Relaxed crystal structures

YFe3(BO3)4 (R32), relaxed in r2SCAN+U:
{"group": "R32", "cell": {"a": 9.555, "c": 7.576}, "sites": [["Y", "3a", 0, 0, 0], ["Fe", "9d", 0.5481, 0, 0], ["B", "3b", 0, 0, 0.5], ["B", "9e", 0.4499, 0, 0.5], ["O", "9e", 0.5934, 0, 0.5], ["O", "9e", 0.8561, 0, 0.5], ["O", "18f", 0.0229, 0.2094, 0.1808]]}

YBO3 (Cmcm), relaxed in r2SCAN+U:
{"group": "Cmcm", "cell": {"a": 3.564, "b": 8.363, "c": 8.216}, "sites": [["Y", "4a", 0, 0, 0], ["B", "4c", 0, 0.2809, 0.25], ["O", "4c", 0, 0.1179, 0.25], ["O", "8f", 0, 0.3622, 0.1034]]}

YBO3 (Pnma), relaxed in r2SCAN+U:
{"group": "Pbnm", "cell": {"a": 4.439, "b": 6.448, "c": 8.388}, "sites": [["Y", "4a", 0, 0, 0], ["B", "4c", 0.0291, 0.3679, 0.25], ["O", "4c", 0.3012, 0.4677, 0.25], ["O", "8d", 0.8955, 0.3195, 0.1059]]}

YFe(BO3)2 (R32), relaxed in r2SCAN+U:
{"group": "R32", "cell": {"a": 4.793, "c": 31.321}, "sites": [["Y", "6c", 0, 0, 0.1202], ["Fe", "6c", 0, 0, 0.3705], ["B", "3a", 0, 0, 0], ["B", "3b", 0, 0, 0.5], ["B", "6c", 0, 0, 0.2587], ["O", "9d", 0.2892, 0, 0], ["O", "9e", 0.2857, 0, 0.5], ["O", "18f", 0.3985, 0.3677, 0.0762]]}

Y3Fe2O3(BO3)3 (R3), relaxed in r2SCAN+U:
{"group": "R3", "cell": {"a": 4.989, "c": 32.424}, "sites": [["Y", "3a", 0, 0, 0.4529], ["Y", "3a", 0, 0, 0.2041], ["Y", "3a", 0, 0, 0.9552], ["Fe", "3a", 0, 0, 0.3556], ["Fe", "3a", 0, 0, 0.696], ["B", "3a", 0, 0, 0.0699], ["B", "3a", 0, 0, 0.8257], ["B", "3a", 0, 0, 0.5779], ["O", "9b", 0.3531, 0.0106, -0.0017], ["O", "9b", 0.7092, -0.0213, 0.0709], ["O", "9b", 0.9383, 0.3243, 0.1588], ["O", "9b", 0.055, 0.6622, 0.2441]]}

YFe(BO3)2 (R-3), relaxed in r2SCAN+U:
{"group": "R-3", "cell": {"a": 4.799, "c": 15.622}, "sites": [["Y", "3a", 0, 0, 0], ["Fe", "3b", 0, 0, 0.5], ["B", "6c", 0, 0, 0.2412], ["O", "18f", 0.0269, 0.2992, 0.2438]]}

YFe(BO3)2 (P-31c), relaxed in r2SCAN+U:
{"group": "P-31c", "cell": {"a": 4.792, "c": 10.482}, "sites": [["Y", "2c", "1/3", "2/3", 0.25], ["Fe", "2b", 0, 0, 0], ["B", "4f", "2/3", "1/3", 0.1091], ["O", "12i", 0.3684, 0.309, 0.1145]]}
